Relaxed structures from a DFT study of these cases:
- the reaction Co(CH3)* + Cl* + CH4(g) → Co(CH3)2* + HCl(g) at the added Co atom (originally bonded to 4 Cl) on CoCl2(10-14) with one added CoCl2 unit
- the reaction Co(CH3)2* → Co(CH3)2(g) at the added Co atom (originally bonded to 4 Cl) on CoCl2(10-14) with one added CoCl2 unit
- the reaction Co* + 2 Cl* → CoCl2(g) at the added Co atom (originally bonded to 4 Cl) on CoCl2(10-14) with one added CoCl2 unit
- the reaction Co* + 2 Cl* + 2 CH4(g) → Co(CH3)2(g) + 2 HCl(g) at the added Co atom (originally bonded to 4 Cl) on CoCl2(10-14) with one added CoCl2 unit
- the etch reaction CoCl2(s) + 2 CH4(g) → Co(CH3)2(g) + 2 HCl(g) of bulk CoCl2 (R-3m)
- the added Co atom (originally bonded to 4 Cl) carrying 1 CH3 (the surface has 1 Cl fewer) on CoCl2(10-14) with one added CoCl2 unit
- the added Co atom (originally bonded to 4 Cl) carrying 2 CH3 (the surface has 2 Cl fewer) on CoCl2(10-14) with one added CoCl2 unit

They can include metastable forms and reference structures, such as a clean host or a free molecule. Learned potentials proposed many of the starting structures, and made any amorphous part.

A slab (C2Cl48Co25H6, net moment 75 μB), relaxed in r2SCAN+rVV10 with the first 18 atoms held:
81
Lattice="12.6963 0 0 4.9352 11.6979 0 0 0 30" pbc="T T F"
Cl 12.586 0.162 6.004
Cl 2.826 2.115 6
Cl 5.766 4.064 6.002
Cl 8.706 6.013 6.003
Cl 11.646 7.96 6.004
Cl 14.584 9.909 6.005
Cl 7.898 0.851 6.411
Cl 10.836 2.801 6.411
Cl 13.774 4.753 6.413
Cl 4.016 6.702 6.414
Cl 6.955 8.65 6.414
Cl 9.894 10.598 6.411
Co 10.335 0.365 6.519
Co 13.272 2.317 6.518
Co 3.514 4.268 6.518
Co 6.454 6.216 6.52
Co 9.395 8.165 6.52
Co 12.332 10.114 6.519
Co 7.795 1.006 8.821
Co 10.731 2.957 8.818
Co 13.668 4.92 8.824
Co 3.909 6.863 8.842
Co 6.842 8.814 8.824
Co 9.793 10.756 8.819
Cl 10.197 0.569 8.858
Cl 5.412 1.411 8.867
Cl 13.134 2.531 8.852
Cl 8.349 3.359 8.869
Cl 3.373 4.484 8.856
Cl 11.286 5.313 8.87
Cl 6.31 6.43 8.857
Cl 14.23 7.276 8.907
Cl 9.251 8.375 8.853
Cl 4.454 9.211 8.907
Cl 12.199 10.321 8.857
Cl 7.408 11.161 8.87
Cl 7.729 1.104 11.261
Co 5.351 1.509 11.309
Cl 2.952 1.944 11.298
Cl 10.666 3.05 11.257
Co 8.283 3.449 11.313
Cl 5.882 3.889 11.296
Cl 13.602 4.997 11.267
Co 11.216 5.393 11.313
Cl 8.81 5.83 11.297
Cl 3.853 6.949 11.302
Cl 11.741 7.769 11.305
Cl 6.799 8.902 11.266
Cl 9.736 10.854 11.258
Co 7.361 11.253 11.315
Cl 4.968 11.695 11.301
Co 14.153 7.358 11.351
Co 4.411 9.315 11.355
Cl 14.73 9.693 11.523
Co 12.594 0.204 13.637
Co 2.829 2.137 13.639
Co 5.742 4.083 13.636
Co 8.664 6.015 13.637
Co 11.584 7.95 13.642
Cl 5.261 1.655 13.73
Cl 8.177 3.592 13.733
Cl 11.09 5.515 13.73
Cl 7.29 11.415 13.728
Cl 13.965 7.374 13.788
Cl 4.467 9.488 13.79
Cl 10.29 0.55 13.906
Cl 12.184 10.199 13.947
Co 14.758 9.647 14.04
Cl 13.282 2.327 14.205
Cl 3.497 4.289 14.163
Cl 6.421 6.232 14.163
Cl 9.358 8.157 14.194
Co 13.584 11.401 15.48
H 7.287 1.769 15.99
C 14.849 9.756 16.127
H 14.852 8.664 16.22
H 15.83 10.129 16.427
C 7.753 1.004 16.617
H 14.132 10.057 16.918
H 6.975 0.52 17.216
H 8.47 1.485 17.289

A slab (C2Cl48Co25H6, net moment 73 μB), relaxed in r2SCAN+rVV10 with the first 18 atoms held:
81
Lattice="12.6963 0 0 4.9352 11.6979 0 0 0 30" pbc="T T F"
Cl 12.586 0.162 6.004
Cl 2.826 2.115 6
Cl 5.766 4.064 6.002
Cl 8.706 6.013 6.003
Cl 11.646 7.96 6.004
Cl 14.584 9.909 6.005
Cl 7.898 0.851 6.411
Cl 10.836 2.801 6.411
Cl 13.774 4.753 6.413
Cl 4.016 6.702 6.414
Cl 6.955 8.65 6.414
Cl 9.894 10.598 6.411
Co 10.335 0.365 6.519
Co 13.272 2.317 6.518
Co 3.514 4.268 6.518
Co 6.454 6.216 6.52
Co 9.395 8.165 6.52
Co 12.332 10.114 6.519
Co 7.786 1.012 8.816
Co 10.731 2.965 8.817
Cl 8.344 3.366 8.835
Co 13.659 4.911 8.828
Co 3.908 6.86 8.829
Co 6.849 8.812 8.829
Co 9.792 10.769 8.827
Cl 10.196 0.578 8.853
Cl 5.407 1.419 8.869
Cl 13.141 2.529 8.853
Cl 3.374 4.484 8.859
Cl 11.28 5.314 8.873
Cl 6.309 6.432 8.86
Cl 14.222 7.26 8.889
Cl 9.246 8.382 8.86
Cl 4.466 9.212 8.885
Cl 12.187 10.321 8.853
Cl 7.407 11.164 8.889
Co 8.319 3.406 11.239
Cl 7.726 1.072 11.261
Co 5.368 1.542 11.31
Cl 2.964 1.961 11.325
Cl 10.7 3.042 11.264
Cl 5.92 3.918 11.324
Cl 13.586 5.004 11.28
Co 11.185 5.395 11.315
Cl 8.78 5.815 11.321
Cl 3.841 6.968 11.296
Co 14.143 7.341 11.326
Cl 11.734 7.774 11.329
Cl 6.778 8.916 11.294
Co 4.394 9.32 11.321
Cl 14.685 9.723 11.301
Cl 9.731 10.875 11.28
Co 7.362 11.269 11.324
Cl 4.957 11.69 11.301
Co 12.647 0.21 13.629
Co 2.798 2.184 13.641
Co 5.648 4.062 13.617
Co 8.765 6.143 13.609
Co 11.616 8.031 13.644
Co 14.539 9.886 13.629
Cl 8.284 3.441 13.711
Cl 5.247 1.714 13.816
Cl 11.065 5.572 13.82
Cl 14.018 7.496 13.77
Cl 4.258 9.537 13.777
Cl 7.273 11.444 13.766
Cl 10.264 0.497 13.901
Cl 3.43 4.363 14.133
Cl 9.362 8.298 14.127
Cl 13.241 2.378 14.165
Cl 12.317 10.183 14.18
Cl 6.577 6.053 14.35
Co 9.223 2.038 15.304
H 7.291 0.883 15.896
H 11.13 3.218 15.944
C 7.952 1.43 16.579
C 10.38 2.779 16.614
H 7.443 2.278 17.035
H 10.813 1.997 17.235
H 9.883 3.54 17.213
H 8.385 0.77 17.329

A slab (C2Cl48Co25H6, net moment 73 μB), relaxed in r2SCAN+rVV10 with the first 18 atoms held:
81
Lattice="12.6963 0 0 4.9352 11.6979 0 0 0 30" pbc="T T F"
Cl 12.586 0.162 6.004
Cl 2.826 2.115 6
Cl 5.766 4.064 6.002
Cl 8.706 6.013 6.003
Cl 11.646 7.96 6.004
Cl 14.584 9.909 6.005
Cl 7.898 0.851 6.411
Cl 10.836 2.801 6.411
Cl 13.774 4.753 6.413
Cl 4.016 6.702 6.414
Cl 6.955 8.65 6.414
Cl 9.894 10.598 6.411
Co 10.335 0.365 6.519
Co 13.272 2.317 6.518
Co 3.514 4.268 6.518
Co 6.454 6.216 6.52
Co 9.395 8.165 6.52
Co 12.332 10.114 6.519
Cl 10.197 0.575 8.848
Co 7.793 1.015 8.805
Co 10.734 2.972 8.827
Co 13.647 4.918 8.847
Co 3.906 6.855 8.83
Co 6.856 8.802 8.826
Co 9.793 10.76 8.816
Cl 5.403 1.418 8.871
Cl 13.139 2.532 8.858
Cl 8.348 3.365 8.853
Cl 3.366 4.483 8.862
Cl 11.285 5.313 8.913
Cl 6.31 6.423 8.859
Cl 14.226 7.265 8.887
Cl 9.254 8.375 8.856
Cl 4.476 9.205 8.888
Cl 12.19 10.325 8.85
Cl 7.413 11.156 8.885
Cl 7.724 1.087 11.231
Co 5.353 1.51 11.312
Cl 2.952 1.942 11.305
Cl 10.662 3 11.263
Co 8.311 3.445 11.284
Cl 5.912 3.883 11.334
Cl 13.581 5.026 11.32
Cl 8.8 5.796 11.311
Cl 3.833 6.954 11.292
Co 14.141 7.35 11.327
Cl 11.744 7.792 11.275
Cl 6.801 8.893 11.28
Co 4.419 9.292 11.326
Cl 14.714 9.745 11.29
Cl 9.741 10.857 11.269
Co 7.362 11.244 11.325
Cl 4.966 11.68 11.299
Co 11.152 5.392 11.42
Co 11.787 8.474 13.458
Co 12.738 0.277 13.621
Co 2.924 2.254 13.625
Co 8.899 6.203 13.588
Co 14.708 10.095 13.603
Co 5.863 4.122 13.662
Cl 4.328 9.464 13.745
Cl 7.29 11.405 13.744
Cl 5.241 1.656 13.757
Cl 8.186 3.289 13.753
Cl 13.964 7.638 13.776
Cl 11.077 5.273 13.85
Cl 10.517 0.526 14.143
Cl 9.633 8.363 14.072
Cl 12.498 10.531 14.107
Cl 13.403 2.427 14.203
Cl 3.627 4.398 14.174
Cl 6.686 6.201 14.223
Co 9.606 4.301 15.336
H 9.638 2.074 16.192
H 9.436 6.645 16.168
C 9.344 2.99 16.712
C 9.549 5.686 16.675
H 8.282 2.965 16.96
H 10.525 5.636 17.164
H 8.746 5.526 17.39
H 9.951 3.166 17.596

A slab (C2Cl48Co25H6, net moment 71 μB), relaxed in r2SCAN+rVV10 with the first 18 atoms held:
81
Lattice="12.6963 0 0 4.9352 11.6979 0 0 0 30" pbc="T T F"
Cl 12.586 0.162 6.004
Cl 2.826 2.115 6
Cl 5.766 4.064 6.002
Cl 8.706 6.013 6.003
Cl 11.646 7.96 6.004
Cl 14.584 9.909 6.005
Cl 7.898 0.851 6.411
Cl 10.836 2.801 6.411
Cl 13.774 4.753 6.413
Cl 4.016 6.702 6.414
Cl 6.955 8.65 6.414
Cl 9.894 10.598 6.411
Co 10.335 0.365 6.519
Co 13.272 2.317 6.518
Co 3.514 4.268 6.518
Co 6.454 6.216 6.52
Co 9.395 8.165 6.52
Co 12.332 10.114 6.519
Co 7.795 1.011 8.821
Co 10.73 2.964 8.822
Cl 8.345 3.364 8.838
Co 13.66 4.919 8.832
Co 3.893 6.858 8.833
Co 6.848 8.808 8.82
Co 9.798 10.768 8.821
Cl 10.197 0.58 8.86
Cl 5.419 1.42 8.868
Cl 13.129 2.528 8.857
Cl 3.368 4.477 8.856
Cl 11.277 5.313 8.878
Cl 6.306 6.431 8.854
Cl 14.211 7.266 8.888
Cl 9.254 8.386 8.855
Cl 4.463 9.209 8.886
Cl 12.198 10.329 8.856
Cl 7.407 11.166 8.882
Co 8.292 3.444 11.238
Cl 7.734 1.096 11.297
Co 5.368 1.544 11.302
Cl 2.95 1.941 11.306
Cl 10.676 3.055 11.293
Cl 5.894 3.925 11.284
Cl 13.587 5 11.286
Co 11.208 5.419 11.308
Cl 8.789 5.835 11.289
Cl 3.841 6.931 11.29
Co 14.144 7.364 11.342
Cl 11.748 7.806 11.309
Cl 6.803 8.905 11.266
Co 4.405 9.276 11.317
Cl 14.722 9.758 11.346
Cl 9.747 10.878 11.269
Co 7.372 11.251 11.311
Cl 4.954 11.679 11.356
Co 2.785 2.16 13.62
Co 5.564 4.132 13.561
Co 8.698 6.171 13.577
Co 11.576 8.018 13.623
Co 12.703 0.04 13.687
Cl 8.216 3.572 13.727
Cl 4.361 9.384 13.738
Co 14.505 9.741 13.662
Cl 5.221 1.761 13.787
Cl 11.045 5.612 13.787
Cl 14.022 7.439 13.817
Cl 7.333 11.389 13.755
Cl 3.345 4.358 14.098
Cl 9.317 8.31 14.103
Cl 12.277 10.155 14.131
Cl 13.227 2.243 14.17
Cl 6.471 6.148 14.232
Cl 10.431 0.133 14.536
Co 9.237 1.993 14.956
H 7.266 0.821 15.604
H 11.082 3.362 15.596
C 7.942 1.433 16.21
C 10.263 2.966 16.206
H 7.421 2.3 16.62
H 9.669 3.777 16.631
H 8.401 0.84 17.001
H 10.643 2.308 16.989

A slab (C2Cl48Co25H6, net moment 73 μB), relaxed in r2SCAN+rVV10 with the first 18 atoms held:
81
Lattice="12.6963 0 0 4.9352 11.6979 0 0 0 30" pbc="T T F"
Cl 12.586 0.162 6.004
Cl 2.826 2.115 6
Cl 5.766 4.064 6.002
Cl 8.706 6.013 6.003
Cl 11.646 7.96 6.004
Cl 14.584 9.909 6.005
Cl 7.898 0.851 6.411
Cl 10.836 2.801 6.411
Cl 13.774 4.753 6.413
Cl 4.016 6.702 6.414
Cl 6.955 8.65 6.414
Cl 9.894 10.598 6.411
Co 10.335 0.365 6.519
Co 13.272 2.317 6.518
Co 3.514 4.268 6.518
Co 6.454 6.216 6.52
Co 9.395 8.165 6.52
Co 12.332 10.114 6.519
Cl 10.197 0.581 8.85
Co 7.79 1 8.806
Co 10.745 2.965 8.807
Cl 8.345 3.359 8.846
Co 13.668 4.933 8.844
Co 3.891 6.867 8.85
Co 6.844 8.804 8.829
Co 9.791 10.756 8.822
Cl 5.406 1.417 8.882
Cl 13.144 2.535 8.854
Cl 3.376 4.482 8.862
Cl 11.282 5.312 8.882
Cl 6.308 6.426 8.861
Cl 14.218 7.265 8.903
Cl 9.248 8.377 8.858
Cl 4.474 9.206 8.879
Cl 12.186 10.322 8.852
Cl 7.414 11.162 8.884
Cl 7.728 1.078 11.244
Cl 10.679 3.038 11.245
Co 8.31 3.418 11.248
Cl 14.716 9.757 11.245
Cl 0.038 0.001 11.283
Co 5.358 1.505 11.319
Cl 2.969 1.952 11.322
Cl 5.921 3.89 11.344
Cl 13.592 5.012 11.302
Co 11.232 5.404 11.331
Cl 8.785 5.798 11.332
Cl 3.836 6.963 11.315
Cl 11.703 7.772 11.298
Cl 6.789 8.911 11.288
Co 4.385 9.295 11.326
Cl 9.737 10.862 11.283
Co 7.361 11.251 11.316
Co 14.111 7.418 11.392
Co 12.617 0.171 13.6
Co 2.795 2.157 13.644
Co 8.816 6.179 13.617
Co 11.72 8.106 13.596
Co 14.472 9.785 13.552
Cl 8.249 3.407 13.705
Co 5.681 4.056 13.653
Cl 5.248 1.682 13.796
Cl 11.07 5.513 13.78
Cl 4.266 9.528 13.774
Cl 7.267 11.425 13.756
Cl 10.256 0.473 13.861
Cl 14.025 7.458 13.86
Cl 12.301 10.275 14.118
Cl 13.23 2.328 14.172
Cl 3.454 4.321 14.166
Cl 9.456 8.29 14.175
Cl 6.622 6.052 14.362
Co 9.255 2.014 15.278
H 7.37 0.817 15.919
H 11.064 3.355 15.859
C 8.046 1.362 16.591
C 10.328 2.929 16.552
H 7.534 2.171 17.11
H 9.766 3.708 17.066
H 8.543 0.688 17.286
H 10.792 2.237 17.254

A slab (C2Cl48Co25H6, net moment 73 μB), relaxed in r2SCAN+rVV10 with the first 18 atoms held:
81
Lattice="12.6963 0 0 4.9352 11.6979 0 0 0 30" pbc="T T F"
Cl 12.586 0.162 6.004
Cl 2.826 2.115 6
Cl 5.766 4.064 6.002
Cl 8.706 6.013 6.003
Cl 11.646 7.96 6.004
Cl 14.584 9.909 6.005
Cl 7.898 0.851 6.411
Cl 10.836 2.801 6.411
Cl 13.774 4.753 6.413
Cl 4.016 6.702 6.414
Cl 6.955 8.65 6.414
Cl 9.894 10.598 6.411
Co 10.335 0.365 6.519
Co 13.272 2.317 6.518
Co 3.514 4.268 6.518
Co 6.454 6.216 6.52
Co 9.395 8.165 6.52
Co 12.332 10.114 6.519
Co 7.789 1.004 8.802
Co 10.738 2.961 8.803
Cl 8.347 3.364 8.837
Co 13.673 4.912 8.824
Co 9.786 10.755 8.822
Cl 10.195 0.579 8.852
Cl 5.406 1.416 8.873
Cl 13.14 2.53 8.851
Cl 3.379 4.487 8.859
Cl 11.284 5.316 8.878
Cl 6.312 6.429 8.862
Co 3.914 6.883 8.852
Cl 14.223 7.253 8.89
Cl 9.244 8.377 8.86
Co 6.827 8.815 8.851
Cl 4.464 9.216 8.913
Cl 12.187 10.321 8.851
Cl 7.415 11.159 8.887
Cl 7.728 1.093 11.238
Cl 10.677 3.049 11.24
Co 8.301 3.431 11.239
Cl 0.053 0.019 11.269
Co 5.357 1.509 11.312
Cl 2.982 1.955 11.319
Cl 5.917 3.905 11.329
Cl 13.59 4.984 11.278
Co 11.218 5.394 11.317
Cl 8.792 5.813 11.329
Cl 3.847 6.968 11.317
Co 14.172 7.334 11.335
Cl 11.73 7.759 11.321
Cl 6.774 8.909 11.315
Cl 14.652 9.706 11.27
Cl 9.753 10.862 11.275
Co 7.361 11.237 11.331
Co 4.355 9.38 11.421
Co 12.558 0.123 13.574
Co 2.754 2.092 13.643
Co 5.636 4.052 13.632
Co 8.774 6.141 13.629
Co 11.701 8.038 13.641
Co 14.639 9.93 13.572
Cl 8.266 3.473 13.704
Cl 10.213 0.565 13.761
Cl 5.284 1.683 13.774
Cl 11.082 5.528 13.776
Cl 14.042 7.453 13.756
Cl 7.304 11.401 13.751
Cl 4.276 9.503 13.916
Cl 13.213 2.269 14.193
Cl 3.42 4.262 14.182
Cl 9.446 8.261 14.185
Cl 12.408 10.167 14.192
Cl 6.563 6.064 14.335
Co 9.233 2.024 15.268
H 7.311 0.862 15.872
H 11.08 3.294 15.889
C 7.997 1.377 16.556
C 10.354 2.833 16.57
H 7.505 2.202 17.071
H 10.824 2.082 17.203
H 9.823 3.58 17.157
H 8.457 0.683 17.256

A slab (C2Cl48Co25H6, net moment 73 μB), relaxed in r2SCAN+rVV10 with the first 18 atoms held:
81
Lattice="12.6963 0 0 4.9352 11.6979 0 0 0 30" pbc="T T F"
Cl 12.586 0.162 6.004
Cl 2.826 2.115 6
Cl 5.766 4.064 6.002
Cl 8.706 6.013 6.003
Cl 11.646 7.96 6.004
Cl 14.584 9.909 6.005
Cl 7.898 0.851 6.411
Cl 10.836 2.801 6.411
Cl 13.774 4.753 6.413
Cl 4.016 6.702 6.414
Cl 6.955 8.65 6.414
Cl 9.894 10.598 6.411
Co 10.335 0.365 6.519
Co 13.272 2.317 6.518
Co 3.514 4.268 6.518
Co 6.454 6.216 6.52
Co 9.395 8.165 6.52
Co 12.332 10.114 6.519
Co 7.792 1.013 8.825
Co 10.729 2.962 8.826
Co 13.667 4.913 8.823
Co 3.911 6.863 8.824
Cl 14.221 7.269 8.84
Co 6.85 8.81 8.828
Co 9.787 10.759 8.826
Cl 10.194 0.579 8.855
Cl 5.409 1.412 8.879
Cl 13.134 2.53 8.856
Cl 8.348 3.364 8.884
Cl 3.374 4.481 8.854
Cl 11.286 5.311 8.881
Cl 6.313 6.427 8.858
Cl 9.253 8.377 8.856
Cl 4.47 9.211 8.882
Cl 12.191 10.328 8.856
Cl 7.406 11.161 8.884
Co 14.131 7.406 11.248
Cl 7.729 1.108 11.273
Co 5.346 1.507 11.324
Cl 2.945 1.94 11.304
Cl 10.668 3.054 11.274
Co 8.287 3.455 11.334
Cl 5.881 3.888 11.305
Cl 13.615 5.026 11.267
Co 11.225 5.405 11.329
Cl 8.821 5.836 11.322
Cl 3.827 6.956 11.268
Cl 11.76 7.774 11.316
Cl 6.788 8.903 11.277
Co 4.406 9.306 11.33
Cl 14.711 9.735 11.314
Cl 9.724 10.854 11.274
Co 7.345 11.253 11.335
Cl 4.944 11.687 11.317
Co 2.805 2.149 13.641
Co 5.736 4.093 13.642
Co 12.576 0.213 13.658
Cl 5.245 1.659 13.744
Co 8.66 6.034 13.663
Co 11.578 7.857 13.702
Co 14.69 9.927 13.703
Cl 8.168 3.603 13.755
Cl 11.105 5.502 13.761
Cl 14.114 7.451 13.762
Cl 4.355 9.46 13.764
Cl 12.298 10.156 13.821
Cl 7.251 11.421 13.755
Cl 10.338 0.417 14.203
Cl 13.257 2.372 14.154
Cl 3.489 4.298 14.168
Cl 6.404 6.247 14.155
Cl 9.344 8.167 14.227
Co 13.166 8.788 15.445
H 13.176 6.457 16.284
H 13.179 11.078 16.394
C 13.413 7.409 16.764
C 12.972 10.103 16.835
H 14.479 7.439 17.008
H 11.915 10.029 17.103
H 12.809 7.566 17.655
H 13.608 9.899 17.693

A slab (C2Cl48Co25H6, net moment 75 μB), relaxed in r2SCAN+rVV10 with the first 18 atoms held:
81
Lattice="12.6963 0 0 4.9352 11.6979 0 0 0 30" pbc="T T F"
Cl 12.586 0.162 6.004
Cl 2.826 2.115 6
Cl 5.766 4.064 6.002
Cl 8.706 6.013 6.003
Cl 11.646 7.96 6.004
Cl 14.584 9.909 6.005
Cl 7.898 0.851 6.411
Cl 10.836 2.801 6.411
Cl 13.774 4.753 6.413
Cl 4.016 6.702 6.414
Cl 6.955 8.65 6.414
Cl 9.894 10.598 6.411
Co 10.335 0.365 6.519
Co 13.272 2.317 6.518
Co 3.514 4.268 6.518
Co 6.454 6.216 6.52
Co 9.395 8.165 6.52
Co 12.332 10.114 6.519
Co 7.793 1.008 8.82
Co 10.73 2.956 8.818
Co 13.667 4.92 8.824
Co 3.91 6.862 8.845
Co 6.841 8.816 8.823
Co 9.792 10.756 8.818
Cl 10.196 0.569 8.858
Cl 5.411 1.41 8.866
Cl 13.135 2.531 8.852
Cl 8.348 3.36 8.869
Cl 3.373 4.484 8.856
Cl 11.285 5.31 8.867
Cl 6.309 6.432 8.857
Cl 14.232 7.275 8.911
Cl 9.249 8.375 8.853
Cl 4.451 9.21 8.91
Cl 12.2 10.321 8.858
Cl 7.407 11.161 8.868
Cl 7.727 1.105 11.259
Co 5.352 1.51 11.311
Cl 2.956 1.949 11.296
Cl 10.663 3.05 11.256
Co 8.28 3.449 11.314
Cl 5.882 3.89 11.298
Cl 13.599 4.991 11.266
Co 11.212 5.391 11.31
Cl 8.805 5.829 11.296
Cl 3.852 6.951 11.308
Cl 11.739 7.762 11.293
Cl 6.8 8.903 11.267
Cl 9.733 10.856 11.255
Co 7.363 11.257 11.313
Cl 4.973 11.696 11.294
Co 14.148 7.347 11.358
Co 4.416 9.316 11.356
Cl 14.734 9.682 11.548
Co 12.606 0.231 13.628
Co 2.839 2.15 13.638
Co 5.749 4.088 13.638
Co 8.665 6.016 13.638
Co 11.571 7.967 13.627
Cl 5.267 1.659 13.735
Cl 8.174 3.59 13.738
Cl 11.082 5.519 13.725
Cl 7.293 11.428 13.726
Cl 13.943 7.359 13.798
Cl 4.486 9.509 13.798
Cl 10.31 0.583 13.868
Cl 12.141 10.221 13.869
Co 14.794 9.591 14.044
Cl 13.293 2.354 14.193
Cl 3.506 4.301 14.164
Cl 6.422 6.239 14.162
Cl 9.348 8.161 14.191
Co 13.639 11.333 15.351
H 15.359 8.748 15.966
C 14.75 9.652 16.14
H 7.392 1.596 16.201
C 7.935 0.796 16.716
H 13.903 9.307 16.74
H 15.387 10.303 16.747
H 8.717 1.24 17.338
H 7.237 0.243 17.351
